Relaxed structures from a DFT study of a Si dangling bond (backed by two C and one N) near the interface of nitrided SiO2 on 4H-SiC(11-20)

They can include metastable forms and reference structures, such as a clean host or a free molecule. Learned potentials proposed many of the starting structures, and made any amorphous part.

A periodic cell (C136H7N24O120Si214, charge +1), relaxed in HSE06:
501
Lattice="10.6618 10.0772 0 -10.6618 10.0772 0 0.2082 1.0451 27.3764" pbc="T T T"
Si -8.03 10.246 0.615
Si 2.632 10.245 0.614
C -7.94 12.206 0.581
C 2.722 12.206 0.581
Si 0.949 2.881 0.655
Si -0.711 5.387 0.693
Si -4.464 7.815 0.727
Si 6.198 7.815 0.727
C -4.36 9.688 0.718
C 6.301 9.688 0.718
Si -2.65 10.48 0.74
Si 8.012 10.48 0.74
Si 0.949 12.958 0.655
Si -0.71 15.464 0.693
Si 4.59 5.282 0.797
Si 0.938 7.842 0.787
Si -4.4 12.929 0.801
Si 6.262 12.929 0.801
Si 4.589 15.359 0.797
Si 0.938 17.919 0.787
N -4.452 4.601 0.918
N 0.873 4.641 0.87
N -6.033 7.032 0.928
N 4.629 7.033 0.928
N -0.647 7.134 0.919
N -9.656 9.603 0.872
N 1.006 9.603 0.872
N -2.816 12.226 0.932
N 7.845 12.226 0.932
N -4.452 14.679 0.918
N 0.873 14.718 0.871
N -0.647 17.211 0.919
C 0.038 2.126 2.146
C -1.729 4.666 2.134
C -7.044 9.656 2.141
C 3.618 9.656 2.14
C 0.038 12.203 2.147
C -1.729 14.743 2.135
Si 0.074 0.237 2.184
Si -1.753 2.776 2.188
C 3.58 4.639 2.235
Si -3.498 5.282 2.21
Si 1.817 5.271 2.215
C -3.454 7.169 2.165
C 1.878 7.151 2.233
C 7.208 7.169 2.165
Si -7.014 7.75 2.22
Si 3.648 7.75 2.22
Si -1.68 7.796 2.192
C -1.7 9.699 2.168
C 8.962 9.699 2.167
Si -5.287 10.339 2.212
Si 0.074 10.314 2.184
Si 5.374 10.339 2.212
Si -7.082 12.819 2.214
Si 3.58 12.819 2.214
Si -1.753 12.853 2.188
C 3.58 14.716 2.235
Si 1.817 15.348 2.215
Si -3.498 15.36 2.211
C 1.877 17.229 2.233
Si -1.68 17.874 2.192
C -5.319 12.221 2.261
C 5.343 12.22 2.261
Si 0.916 2.75 3.729
Si -0.841 5.282 3.731
Si -4.362 7.796 3.739
Si 6.3 7.796 3.739
C -4.375 9.689 3.738
C 6.286 9.689 3.738
Si -7.944 10.294 3.717
Si -2.594 10.324 3.739
Si 2.718 10.293 3.717
Si 8.068 10.324 3.74
C -7.972 12.192 3.737
C 2.69 12.192 3.738
Si 0.916 12.827 3.729
Si -0.841 15.359 3.73
C 0.933 4.643 3.758
C -4.378 4.659 3.77
Si 4.494 5.273 3.769
C -6.142 7.173 3.777
C -0.829 7.182 3.759
C 4.52 7.173 3.777
Si 0.958 7.792 3.761
C -9.724 9.685 3.751
C 0.938 9.685 3.751
C -2.601 12.226 3.762
C 8.061 12.226 3.761
Si -4.392 12.843 3.771
Si 6.27 12.843 3.771
C -4.378 14.736 3.77
C 0.933 14.72 3.758
Si 4.494 15.35 3.769
C -0.829 17.259 3.76
Si 0.958 17.869 3.761
Si 0.059 0.239 5.287
C 0.048 2.132 5.282
Si -1.724 2.761 5.293
C -1.724 4.65 5.279
C 3.603 4.639 5.296
Si -3.497 5.282 5.294
Si 1.826 5.272 5.288
C -3.485 7.176 5.282
C 1.843 7.169 5.294
C 7.177 7.176 5.282
Si -7.041 7.796 5.294
Si -1.712 7.799 5.289
Si 3.62 7.795 5.294
C -7.048 9.685 5.27
C -1.717 9.688 5.283
C 3.614 9.685 5.271
C 8.945 9.688 5.283
Si -5.269 10.315 5.275
Si 0.059 10.315 5.287
Si 5.393 10.315 5.275
C -5.283 12.21 5.295
C 0.047 12.209 5.283
C 5.379 12.21 5.295
Si -7.064 12.826 5.278
Si -1.724 12.838 5.292
Si 3.599 12.826 5.278
C -1.724 14.727 5.279
C 3.603 14.716 5.296
Si 1.827 15.35 5.287
Si -3.498 15.36 5.293
C 1.843 17.246 5.294
Si -1.712 17.877 5.288
Si 0.939 2.756 6.816
C -4.388 4.649 6.829
C 0.941 4.644 6.826
Si -0.831 5.279 6.816
Si 4.495 5.276 6.825
C -6.156 7.172 6.832
C -0.824 7.173 6.824
C 4.506 7.172 6.832
Si -4.381 7.798 6.812
Si 0.951 7.795 6.82
Si 6.28 7.799 6.812
C -9.715 9.685 6.83
C -4.385 9.686 6.815
C 0.947 9.685 6.83
C 6.277 9.687 6.816
Si -7.941 10.316 6.813
Si -2.609 10.318 6.816
Si 2.722 10.316 6.813
Si 8.054 10.32 6.817
C -7.948 12.209 6.823
C -2.617 12.213 6.832
C 2.715 12.209 6.824
C 8.046 12.213 6.832
Si -4.394 12.838 6.822
Si 0.941 12.833 6.815
Si 6.27 12.837 6.823
C -4.389 14.726 6.83
C 0.941 14.721 6.826
Si -0.831 15.358 6.813
Si 4.497 15.353 6.824
C -0.824 17.251 6.824
Si 0.951 17.874 6.82
C -3.488 7.174 8.345
C 7.173 7.174 8.346
Si -5.276 10.319 8.344
Si 5.388 10.32 8.345
Si -1.714 17.876 8.349
C 0.051 2.132 8.357
Si -1.725 2.757 8.364
C -1.723 4.646 8.356
C 3.606 4.647 8.361
Si -3.496 5.281 8.355
Si 1.83 5.277 8.355
C 1.842 7.172 8.353
Si -7.045 7.798 8.36
Si -1.714 7.794 8.35
Si 3.616 7.798 8.36
C -7.052 9.688 8.358
C -1.717 9.686 8.357
C 3.611 9.688 8.358
C 8.945 9.686 8.358
Si 0.058 10.314 8.366
C -5.284 12.213 8.354
C 0.05 12.209 8.36
C 5.38 12.213 8.355
Si -7.061 12.836 8.36
Si -1.723 12.836 8.356
Si 3.606 12.836 8.359
C -1.724 14.723 8.356
C 3.607 14.724 8.361
Si -3.498 15.36 8.354
Si 1.833 15.356 8.351
C 1.842 17.249 8.353
Si 0.058 20.394 8.367
Si 0.931 2.753 9.895
C 0.938 4.642 9.891
C -4.387 4.651 9.893
Si -0.837 5.272 9.892
Si 4.496 5.282 9.888
C -6.149 7.178 9.899
C -0.819 7.17 9.883
C 4.513 7.178 9.9
Si -4.373 7.798 9.875
Si 0.958 7.792 9.882
Si 6.287 7.802 9.874
C -9.713 9.684 9.919
C -4.383 9.688 9.876
C 0.949 9.684 9.919
C 6.28 9.688 9.876
Si -7.939 10.316 9.9
Si -2.608 10.31 9.888
Si 2.726 10.314 9.901
Si 8.057 10.319 9.892
C -7.951 12.211 9.908
C -2.625 12.208 9.902
C 2.714 12.211 9.91
C 8.043 12.212 9.906
Si -4.404 12.842 9.88
Si 0.941 12.832 9.887
Si 6.269 12.84 9.882
C -4.389 14.728 9.893
C 0.939 14.719 9.891
Si -0.833 15.357 9.881
Si 4.503 15.359 9.886
C -0.819 17.248 9.884
Si 0.959 17.874 9.881
C 0.041 2.127 11.432
C -1.737 4.64 11.438
C 3.617 4.656 11.425
Si -3.509 5.284 11.427
Si 1.83 5.267 11.418
C -3.48 7.182 11.405
C 1.853 7.175 11.405
C 7.182 7.182 11.405
Si -7.026 7.8 11.438
Si -1.694 7.791 11.412
Si 3.633 7.798 11.438
C -7.049 9.696 11.448
C -1.718 9.691 11.432
C 3.613 9.696 11.448
C 8.943 9.691 11.435
Si -5.265 10.321 11.402
Si 5.402 10.323 11.404
C -5.282 12.225 11.413
C 0.046 12.204 11.437
C 5.385 12.224 11.415
Si -7.077 12.842 11.447
Si -1.725 12.831 11.406
Si 3.603 12.843 11.442
C -1.738 14.717 11.437
C 3.622 14.734 11.425
Si -3.517 15.368 11.423
Si 1.844 15.351 11.408
C 1.854 17.253 11.405
Si -1.697 17.881 11.409
Si -1.742 2.745 11.453
Si 0.06 10.3 11.465
Si 0.058 20.386 11.468
Si -0.818 5.28 12.946
C -0.769 7.17 12.942
C -4.366 9.694 12.944
C 6.298 9.692 12.943
Si -0.799 15.382 12.915
C -0.769 17.249 12.946
Si 0.886 2.719 12.997
C 0.929 4.624 12.963
Si 4.469 5.292 12.981
C -6.104 7.173 13.003
C 4.557 7.172 13.004
Si -4.338 7.792 12.959
Si 1 7.784 12.957
Si 6.32 7.8 12.956
Si -7.954 10.338 12.992
Si -2.589 10.267 12.995
Si 2.714 10.333 12.993
Si 8.075 10.299 12.999
C -7.999 12.222 13.028
C -2.669 12.187 13.037
C 2.679 12.219 13.032
C 8.021 12.202 13.03
Si 0.934 12.811 12.969
Si 6.254 12.846 12.966
Si -4.447 12.857 12.964
C -4.4 14.739 13.004
C 0.935 14.704 12.961
C 6.268 14.737 13.004
Si 4.487 15.367 12.981
Si 1.007 17.87 12.958
C 0.951 9.682 13.071
C 0.953 19.754 13.071
N 2.018 7.107 14.219
N -5.446 12.222 14.241
N 5.226 12.217 14.24
Si -1.557 12.957 14.226
N 2.021 17.182 14.22
N -0.09 2.001 14.307
N 3.487 4.627 14.294
N -3.334 7.135 14.255
N -1.653 9.574 14.336
N 9.015 9.573 14.334
N -0.105 12.089 14.319
N 3.493 14.703 14.291
N -3.332 17.21 14.251
Si 1.878 5.374 14.393
Si -1.724 7.801 14.417
Si -5.315 10.459 14.362
Si 5.352 10.456 14.361
Si 1.896 15.454 14.391
Si -1.725 17.896 14.42
Si -1.668 2.766 14.523
C -1.662 4.669 14.534
Si -3.419 5.377 14.452
Si -7.066 7.825 14.466
Si 3.591 7.822 14.466
C -7.008 9.689 14.468
C 3.653 9.688 14.468
Si -7.03 12.954 14.458
Si 3.655 12.955 14.464
Si -3.449 15.469 14.45
Si -0.069 10.302 14.554
C -1.673 14.743 14.551
Si -0.061 20.408 14.559
H -7.518 10.043 15.373
H 3.147 10.043 15.374
O -4.306 10.144 15.574
O 6.345 10.114 15.575
O 0.918 5.162 15.708
O -1.015 7.112 15.727
O 0.922 15.228 15.7
O -1.024 17.174 15.723
O -4.206 4.942 15.792
H 8.417 12.349 15.79
O -4.186 15.015 15.807
Si -0.68 5.502 15.905
O -6.489 7.327 15.895
O 4.176 7.324 15.893
Si -0.66 15.585 15.922
O -7.515 12.605 15.985
O 3.148 12.61 15.986
O 0.437 9.931 16.074
O 0.438 19.984 16.077
O 4.158 4.679 17.105
O 4.153 14.763 17.109
Si -4.277 10.026 17.158
Si 6.381 10.021 17.159
Si -4.93 15.134 17.224
Si 5.733 15.135 17.215
O -1.116 5.072 17.398
Si -6.035 7.603 17.419
Si 4.622 7.603 17.419
Si -7.325 13.399 17.405
Si 3.337 13.405 17.408
O -1.107 15.134 17.4
O -5.54 9.13 17.596
O 5.116 9.127 17.604
O -2.908 9.342 17.596
O 7.749 9.335 17.6
O -4.832 6.573 17.748
Si 0.529 9.982 17.719
Si 0.529 20.057 17.715
O 5.826 6.573 17.751
O -4.243 11.507 17.751
O 6.399 11.498 17.755
O 0.411 1.45 18.122
O 1.909 3.577 18.079
O 0.402 11.53 18.123
O 1.903 13.652 18.076
O -4.254 14.084 18.235
O 6.403 14.083 18.229
O -8.721 9.422 18.27
O 1.942 9.427 18.266
O 3.411 7.338 18.448
O 3.418 17.417 18.45
O -0.6 9.165 18.55
O -6.433 12.583 18.489
O 4.222 12.59 18.496
O -0.601 19.242 18.553
Si -4.83 12.65 18.703
Si 5.83 12.651 18.702
Si 0.947 2.669 19.015
Si -0.79 5.029 18.98
Si -2.147 9.289 19.014
Si 8.514 9.292 19.015
Si 0.948 12.746 19.018
Si -0.788 15.104 18.99
O 0.433 6.04 19.319
Si -7.923 8.501 19.342
Si 2.736 8.501 19.341
O 0.435 16.115 19.32
O -0.347 3.541 19.419
O -0.348 13.615 19.426
O -2.771 8.025 19.794
O -2.769 18.105 19.8
O -2.047 5.499 19.892
O -2.405 10.593 19.944
O 8.255 10.597 19.944
O -2.048 15.578 19.89
O -6.72 9.297 20.061
O 3.938 9.297 20.061
O -4.354 12.413 20.207
O 6.307 12.417 20.206
O -8.862 12.256 20.29
O 1.799 12.252 20.29
O 1.779 7.901 20.497
O 1.786 17.972 20.5
Si 0.654 6.78 20.746
Si 0.659 16.856 20.749
Si -2.233 6.863 20.766
Si -2.231 16.943 20.769
Si -3.462 11.292 20.963
Si 7.198 11.296 20.961
O -0.767 7.398 21.227
O -0.763 17.472 21.229
O -4.528 10.162 21.446
O 6.133 10.164 21.444
Si -6.108 9.781 21.472
Si 4.554 9.78 21.471
O -6.929 11.116 21.819
O 3.731 11.113 21.822
Si -8.316 11.918 21.758
Si 2.345 11.916 21.759
O 1.026 5.709 21.904
O 1.027 15.78 21.904
O -3.201 6.624 22.024
O -3.198 16.698 22.026
O -2.618 12.054 22.114
O 8.042 12.056 22.115
O -6.353 8.597 22.54
O 4.31 8.594 22.538
O -9.485 11.056 22.483
O 1.173 11.056 22.483
O -7.998 13.24 22.639
O 2.662 13.239 22.638
O -0.985 4.12 22.663
O -0.986 14.195 22.661
O -3.663 14.305 22.946
O 6.999 14.307 22.946
Si -2.345 3.284 23.044
Si -2.345 13.36 23.045
Si 0.179 5.156 23.174
Si 0.178 15.231 23.175
Si -3.822 5.807 23.293
Si -3.822 15.882 23.294
O -5.356 6.322 23.555
O 5.307 6.32 23.555
Si -5.724 7.895 23.847
Si 4.938 7.893 23.846
O -0.475 6.367 23.99
O -0.476 16.442 23.989
O -4.272 8.539 24.072
O 6.39 8.537 24.072
Si -9.643 10.852 24.079
Si 1.018 10.851 24.079
Si 2.323 3.395 24.203
O 1.211 4.545 24.243
Si 2.323 13.47 24.203
O 1.209 14.619 24.245
O -0.531 10.734 24.448
O 10.132 10.735 24.448
O -8.765 9.596 24.541
O 1.897 9.594 24.54
O -2.094 12.86 24.569
O 8.566 12.861 24.569
O -2.967 5.996 24.664
O -2.966 16.069 24.665
O -9.012 12.143 24.824
O 1.65 12.14 24.824
O -3.103 10.522 25.032
O 7.559 10.521 25.031
Si -1.562 6.665 25.125
O -6.663 8.235 25.133
O 3.998 8.235 25.132
O -1.778 8.262 25.063
O -7.062 13.825 25.109
O 3.599 13.824 25.109
Si -1.562 16.74 25.125
O -1.778 18.337 25.062
Si -3.233 8.935 25.213
Si 7.43 8.934 25.212
Si -1.775 11.415 25.203
Si 8.887 11.415 25.202
Si -7.819 9.179 25.779
Si 2.843 9.178 25.778
O -1.125 6.132 26.591
O -3.756 8.404 26.638
O 6.907 8.403 26.638
O -7.276 10.492 26.629
O 3.385 10.492 26.629
Si -6.618 14.07 26.638
Si 4.043 14.07 26.638
O -1.124 16.209 26.591
H 0.417 3.618 26.795
O 1.888 8.374 26.808
O -1.502 11.41 26.789
O 9.159 11.409 26.789
H 0.417 13.695 26.796
O 1.888 18.451 26.808
O 4.114 5.618 26.868
O -5.069 13.55 26.852
O 5.592 13.55 26.852
O 4.114 15.695 26.867
H -4.691 11.079 27.204
H 5.971 11.079 27.204

A periodic cell (C136H7N24O120Si214, net moment 1 μB), relaxed in HSE06:
501
Lattice="10.6618 10.0772 0 -10.6618 10.0772 0 0.2082 1.0451 27.3764" pbc="T T T"
Si -8.03 10.246 0.617
Si 2.632 10.246 0.617
C -7.94 12.207 0.582
C 2.722 12.207 0.582
Si 0.949 2.881 0.657
Si -0.711 5.387 0.695
Si -4.464 7.815 0.729
Si 6.198 7.815 0.729
C -4.36 9.689 0.719
C 6.301 9.689 0.719
Si -2.65 10.481 0.742
Si 8.012 10.481 0.742
Si 0.949 12.958 0.657
Si -0.711 15.464 0.695
Si 4.59 5.282 0.8
Si 0.938 7.842 0.788
Si -4.401 12.929 0.803
Si 6.261 12.929 0.803
Si 4.59 15.359 0.799
Si 0.938 17.919 0.788
N -4.452 4.602 0.918
N 0.873 4.642 0.87
N -6.033 7.033 0.927
N 4.629 7.033 0.928
N -0.647 7.134 0.918
N -9.656 9.603 0.871
N 1.006 9.603 0.871
N -2.816 12.227 0.931
N 7.845 12.227 0.931
N -4.452 14.679 0.918
N 0.873 14.719 0.87
N -0.647 17.212 0.918
C 0.038 2.126 2.147
C -1.729 4.666 2.135
C -7.043 9.656 2.14
C 3.618 9.656 2.141
C 0.038 12.203 2.147
C -1.729 14.744 2.135
Si 0.075 0.237 2.186
Si -1.753 2.776 2.191
C 3.58 4.639 2.236
Si -3.498 5.282 2.213
Si 1.817 5.271 2.217
C -3.454 7.169 2.165
C 1.878 7.151 2.232
C 7.208 7.169 2.166
Si -7.013 7.749 2.222
Si 3.648 7.75 2.222
Si -1.679 7.796 2.194
C -1.7 9.699 2.167
C 8.962 9.699 2.167
Si -5.287 10.339 2.215
Si 0.075 10.314 2.186
Si 5.375 10.339 2.215
Si -7.083 12.819 2.217
Si 3.579 12.819 2.216
Si -1.753 12.853 2.19
C 3.58 14.716 2.235
Si 1.817 15.348 2.217
Si -3.498 15.359 2.213
C 1.878 17.228 2.232
Si -1.679 17.874 2.194
C -5.319 12.22 2.262
C 5.342 12.22 2.262
Si 0.916 2.75 3.732
Si -0.841 5.281 3.733
Si -4.362 7.796 3.741
Si 6.3 7.796 3.741
C -4.375 9.688 3.738
C 6.286 9.688 3.738
Si -7.944 10.293 3.72
Si -2.594 10.324 3.742
Si 2.718 10.293 3.72
Si 8.068 10.324 3.742
C -7.972 12.192 3.737
C 2.69 12.192 3.737
Si 0.916 12.827 3.732
Si -0.841 15.359 3.734
C 0.933 4.643 3.758
C -4.378 4.659 3.77
Si 4.494 5.272 3.772
C -6.142 7.173 3.777
C -0.829 7.182 3.759
C 4.52 7.173 3.777
Si 0.958 7.792 3.763
C -9.724 9.685 3.751
C 0.938 9.685 3.751
C -2.601 12.226 3.761
C 8.061 12.226 3.761
Si -4.392 12.842 3.773
Si 6.27 12.842 3.773
C -4.378 14.736 3.77
C 0.933 14.72 3.758
Si 4.494 15.35 3.772
C -0.829 17.259 3.759
Si 0.958 17.869 3.763
Si 0.059 0.238 5.289
C 0.047 2.131 5.282
Si -1.725 2.76 5.296
C -1.724 4.649 5.278
C 3.603 4.638 5.296
Si -3.497 5.282 5.296
Si 1.826 5.271 5.291
C -3.484 7.176 5.281
C 1.844 7.169 5.293
C 7.178 7.176 5.281
Si -7.041 7.795 5.297
Si -1.711 7.799 5.291
Si 3.621 7.795 5.297
C -7.048 9.684 5.27
C -1.717 9.687 5.282
C 3.614 9.684 5.27
C 8.945 9.687 5.282
Si -5.269 10.315 5.278
Si 0.059 10.315 5.289
Si 5.393 10.315 5.278
C -5.283 12.209 5.295
C 0.047 12.209 5.282
C 5.379 12.209 5.295
Si -7.064 12.826 5.281
Si -1.725 12.837 5.295
Si 3.598 12.826 5.281
C -1.724 14.727 5.279
C 3.603 14.715 5.296
Si 1.826 15.349 5.291
Si -3.497 15.359 5.297
C 1.844 17.246 5.293
Si -1.711 17.876 5.291
Si 0.939 2.755 6.819
C -4.388 4.648 6.829
C 0.941 4.644 6.825
Si -0.831 5.279 6.818
Si 4.497 5.275 6.828
C -6.156 7.171 6.831
C -0.823 7.173 6.823
C 4.506 7.171 6.831
Si -4.381 7.798 6.815
Si 0.952 7.795 6.823
Si 6.281 7.798 6.815
C -9.715 9.684 6.829
C -4.385 9.686 6.815
C 0.947 9.684 6.829
C 6.277 9.686 6.815
Si -7.941 10.315 6.816
Si -2.608 10.319 6.82
Si 2.721 10.315 6.816
Si 8.054 10.319 6.82
C -7.948 12.208 6.823
C -2.616 12.213 6.83
C 2.714 12.208 6.823
C 8.046 12.213 6.831
Si -4.393 12.837 6.826
Si 0.939 12.832 6.819
Si 6.269 12.837 6.826
C -4.388 14.726 6.829
C 0.941 14.721 6.826
Si -0.831 15.356 6.818
Si 4.497 15.352 6.828
C -0.823 17.25 6.823
Si 0.952 17.872 6.823
C -3.488 7.173 8.344
C 7.174 7.173 8.344
Si -5.275 10.319 8.347
Si 5.387 10.319 8.347
C 0.05 2.131 8.356
Si -1.726 2.756 8.366
C -1.723 4.645 8.355
C 3.606 4.646 8.36
Si -3.497 5.28 8.358
Si 1.831 5.276 8.357
C 1.842 7.171 8.351
Si -7.045 7.797 8.363
Si -1.713 7.796 8.353
Si 3.616 7.797 8.363
C -7.052 9.687 8.357
C -1.717 9.685 8.356
C 3.61 9.687 8.357
C 8.945 9.685 8.356
Si 0.058 10.315 8.37
C -5.283 12.212 8.354
C 0.05 12.208 8.357
C 5.378 12.212 8.353
Si -7.058 12.834 8.363
Si -1.725 12.834 8.365
Si 3.603 12.834 8.363
C -1.723 14.722 8.356
C 3.606 14.723 8.36
Si -3.497 15.358 8.358
Si 1.831 15.353 8.357
C 1.842 17.248 8.351
Si -1.713 17.873 8.353
Si 0.058 20.392 8.37
Si 0.932 2.752 9.896
C -4.388 4.65 9.891
C 0.939 4.641 9.89
Si -0.837 5.273 9.893
Si 4.5 5.28 9.89
C -6.148 7.176 9.898
C -0.819 7.168 9.881
C 4.514 7.176 9.898
Si -4.373 7.799 9.877
Si 0.958 7.793 9.884
Si 6.289 7.799 9.877
C -9.713 9.682 9.917
C -4.382 9.687 9.874
C 0.948 9.683 9.918
C 6.28 9.687 9.874
Si -7.938 10.315 9.902
Si -2.605 10.317 9.893
Si 2.724 10.314 9.902
Si 8.056 10.317 9.893
C -7.951 12.21 9.907
C -2.619 12.211 9.902
C 2.711 12.21 9.908
C 8.042 12.211 9.903
Si -4.396 12.839 9.884
Si 0.932 12.829 9.897
Si 6.266 12.839 9.884
C -4.388 14.727 9.892
C 0.938 14.718 9.891
Si -0.837 15.35 9.893
Si 4.5 15.357 9.89
C -0.819 17.246 9.881
Si 0.958 17.87 9.884
C 0.041 2.126 11.429
C -1.738 4.638 11.435
C 3.62 4.655 11.424
Si -3.51 5.284 11.427
Si 1.834 5.266 11.418
C -3.48 7.18 11.402
C 1.854 7.172 11.402
C 7.182 7.181 11.403
Si -7.028 7.797 11.439
Si -1.694 7.797 11.413
Si 3.634 7.797 11.44
C -7.048 9.694 11.445
C -1.719 9.689 11.431
C 3.614 9.694 11.445
C 8.942 9.69 11.431
Si -5.262 10.322 11.404
Si 5.4 10.322 11.404
C -5.281 12.223 11.412
C 0.041 12.203 11.431
C 5.381 12.223 11.412
Si -7.07 12.84 11.447
Si 3.593 12.84 11.447
C -1.738 14.716 11.437
C 3.619 14.732 11.424
Si 1.835 15.343 11.418
Si -3.51 15.362 11.428
C 1.855 17.25 11.402
Si -1.694 17.875 11.413
Si -1.742 2.744 11.452
Si 0.057 10.306 11.469
Si -1.741 12.822 11.451
Si 0.057 20.384 11.468
Si -0.816 5.282 12.942
C -0.767 7.168 12.938
C -4.365 9.69 12.94
C 6.298 9.692 12.94
Si -0.816 15.359 12.943
C -0.766 17.247 12.938
Si 0.889 2.718 12.994
C 0.93 4.622 12.959
Si 4.481 5.288 12.982
C -6.104 7.17 13.002
C 4.559 7.171 13.002
Si -4.338 7.795 12.958
Si 1 7.787 12.955
Si 6.324 7.796 12.958
Si -7.954 10.336 12.99
Si -2.589 10.294 12.996
Si 2.707 10.336 12.99
Si 8.075 10.298 12.996
C -7.997 12.22 13.025
C -2.647 12.197 13.02
C 2.667 12.221 13.025
C 8.019 12.203 13.026
Si -4.414 12.846 12.965
Si 0.892 12.797 12.993
Si 6.25 12.846 12.964
C -4.395 14.736 13.004
C 0.931 14.7 12.961
C 6.266 14.736 13.002
Si 4.481 15.365 12.982
Si 1.001 17.865 12.954
C 0.953 9.675 13.067
C 0.954 19.754 13.067
N -3.331 7.136 14.25
N 2.019 7.103 14.214
N -5.442 12.217 14.236
N 5.222 12.217 14.236
N 2.02 17.181 14.215
N -0.089 2.002 14.303
N 3.49 4.624 14.291
N -1.649 9.574 14.33
N 9.015 9.577 14.329
N -0.086 12.074 14.303
N 3.49 14.702 14.291
N -3.33 17.216 14.251
Si -3.417 5.381 14.446
Si 1.882 5.371 14.387
Si -1.721 7.813 14.412
Si -5.313 10.457 14.355
Si 5.348 10.457 14.355
Si 1.883 15.449 14.388
Si -3.419 15.461 14.448
Si -1.72 17.893 14.411
Si -1.668 2.766 14.517
C -1.662 4.668 14.529
Si -7.071 7.822 14.461
Si 3.59 7.822 14.461
C -7.01 9.687 14.463
C 3.652 9.687 14.463
Si -1.669 12.844 14.513
Si -7.02 12.951 14.452
Si 3.644 12.952 14.452
C -1.663 14.754 14.533
Si -0.065 10.327 14.553
Si -0.062 20.407 14.552
H -7.518 10.042 15.368
H 3.143 10.042 15.368
O -4.319 10.122 15.573
O 6.339 10.12 15.575
O 0.918 5.161 15.703
O -1.016 7.111 15.721
O 0.919 15.24 15.704
O -1.014 17.194 15.722
O -4.199 4.944 15.791
H 8.418 12.35 15.786
O -4.202 15.027 15.792
Si -0.679 5.505 15.895
O -6.493 7.328 15.895
O 4.168 7.328 15.895
Si -0.678 15.588 15.898
O -7.512 12.606 15.982
O 3.151 12.606 15.982
O 0.436 9.911 16.076
O 0.438 19.991 16.075
O 4.154 4.685 17.107
O 4.155 14.762 17.106
Si -4.279 10.022 17.154
Si 6.377 10.019 17.156
Si -4.929 15.136 17.21
Si 5.734 15.134 17.208
O -1.111 5.075 17.393
Si -6.035 7.601 17.416
Si 4.622 7.6 17.417
Si -7.324 13.403 17.398
Si 3.337 13.403 17.398
O -1.111 15.16 17.396
O -5.54 9.125 17.606
O 5.116 9.124 17.608
O -2.911 9.336 17.598
O 7.746 9.335 17.599
O -4.834 6.571 17.748
Si 0.527 9.979 17.71
Si 0.527 20.056 17.709
O 5.824 6.571 17.753
O -4.256 11.495 17.76
O 6.401 11.493 17.763
O 0.411 1.447 18.128
O 1.908 3.577 18.075
O 0.409 11.524 18.128
O 1.906 13.655 18.073
O -4.257 14.085 18.227
O 6.405 14.083 18.225
O -8.724 9.42 18.269
O 1.938 9.422 18.269
O 3.415 7.336 18.454
O -6.438 12.589 18.491
O 4.222 12.592 18.493
O 3.421 17.414 18.454
O -0.6 9.167 18.557
O -0.602 19.245 18.554
Si -4.832 12.653 18.695
Si 5.828 12.653 18.697
Si 0.947 2.672 19.01
Si -0.789 5.031 18.973
Si -2.148 9.293 19.011
Si 8.513 9.294 19.011
Si 0.946 12.75 19.009
Si -0.788 15.111 18.975
O 0.436 6.039 19.32
Si -7.924 8.5 19.339
Si 2.735 8.5 19.34
O 0.438 16.117 19.322
O -0.347 3.543 19.417
O -0.348 13.622 19.416
O -2.769 8.033 19.802
O -2.767 18.111 19.805
O -2.045 5.503 19.888
O -2.408 10.597 19.944
O 8.254 10.599 19.943
O -2.043 15.582 19.891
O -6.726 9.303 20.062
O 3.934 9.3 20.063
O -4.356 12.422 20.204
O 6.305 12.423 20.205
O -8.866 12.265 20.292
O 1.795 12.266 20.291
O 1.784 7.897 20.503
O 1.788 17.974 20.503
Si 0.657 6.779 20.746
Si 0.66 16.857 20.747
Si -2.23 6.865 20.764
Si -2.227 16.945 20.766
Si -3.466 11.3 20.955
Si 7.195 11.3 20.955
O -0.763 7.394 21.232
O -0.76 17.474 21.233
O -4.531 10.171 21.445
O 6.13 10.171 21.444
Si -6.109 9.786 21.468
Si 4.551 9.786 21.468
O -6.934 11.118 21.824
O 3.728 11.118 21.821
Si -8.319 11.923 21.757
Si 2.342 11.924 21.755
O 1.028 5.707 21.906
O 1.03 15.785 21.908
O -3.198 6.622 22.023
O -3.195 16.702 22.026
O -2.621 12.059 22.112
O 8.04 12.059 22.113
O -6.351 8.601 22.539
O 4.311 8.603 22.54
O -9.489 11.062 22.484
O 1.173 11.062 22.483
O -7.998 13.243 22.641
O 2.663 13.243 22.641
O -0.987 4.122 22.664
O -0.986 14.199 22.664
O -3.663 14.309 22.948
O 6.997 14.308 22.949
Si -2.347 3.285 23.043
Si -2.346 13.362 23.042
Si 0.178 5.157 23.174
Si 0.179 15.235 23.175
Si -3.821 5.809 23.291
Si -3.82 15.887 23.292
O -5.355 6.324 23.553
O 5.308 6.325 23.553
Si -5.724 7.898 23.844
Si 4.938 7.898 23.845
O -0.475 6.368 23.992
O -0.475 16.445 23.993
O -4.271 8.54 24.074
O 6.39 8.54 24.074
Si -9.643 10.855 24.079
Si 1.019 10.855 24.078
Si 2.322 3.396 24.204
O 1.208 4.544 24.245
Si 2.323 13.473 24.204
O 1.209 14.621 24.246
O -0.529 10.736 24.449
O 10.132 10.737 24.45
O -8.765 9.598 24.54
O 1.897 9.598 24.539
O -2.096 12.861 24.567
O 8.566 12.861 24.567
O -2.966 5.997 24.664
O -2.967 16.074 24.665
O -9.012 12.144 24.826
O 1.65 12.144 24.825
O -3.102 10.522 25.031
O 7.559 10.523 25.032
Si -1.562 6.665 25.126
O -6.664 8.238 25.13
O 3.998 8.237 25.131
O -1.778 8.263 25.064
O -7.064 13.828 25.111
O 3.599 13.827 25.11
Si -1.562 16.742 25.127
O -1.777 18.34 25.064
Si -3.232 8.936 25.214
Si 7.43 8.936 25.214
Si -1.775 11.417 25.203
Si 8.887 11.417 25.203
Si -7.819 9.181 25.779
Si 2.842 9.181 25.779
O -1.125 6.132 26.592
O -3.756 8.405 26.639
O 6.906 8.405 26.639
O -7.276 10.493 26.629
O 3.385 10.494 26.629
Si -6.619 14.071 26.64
Si 4.043 14.071 26.64
O -1.125 16.21 26.592
H 0.418 3.618 26.796
O 1.887 8.376 26.807
O -1.504 11.411 26.789
O 9.158 11.411 26.789
H 0.418 13.696 26.797
O 1.887 18.453 26.807
O 4.114 5.619 26.868
O -5.07 13.551 26.852
O 5.592 13.551 26.852
O 4.114 15.696 26.868
H -4.691 11.079 27.205
H 5.971 11.079 27.205
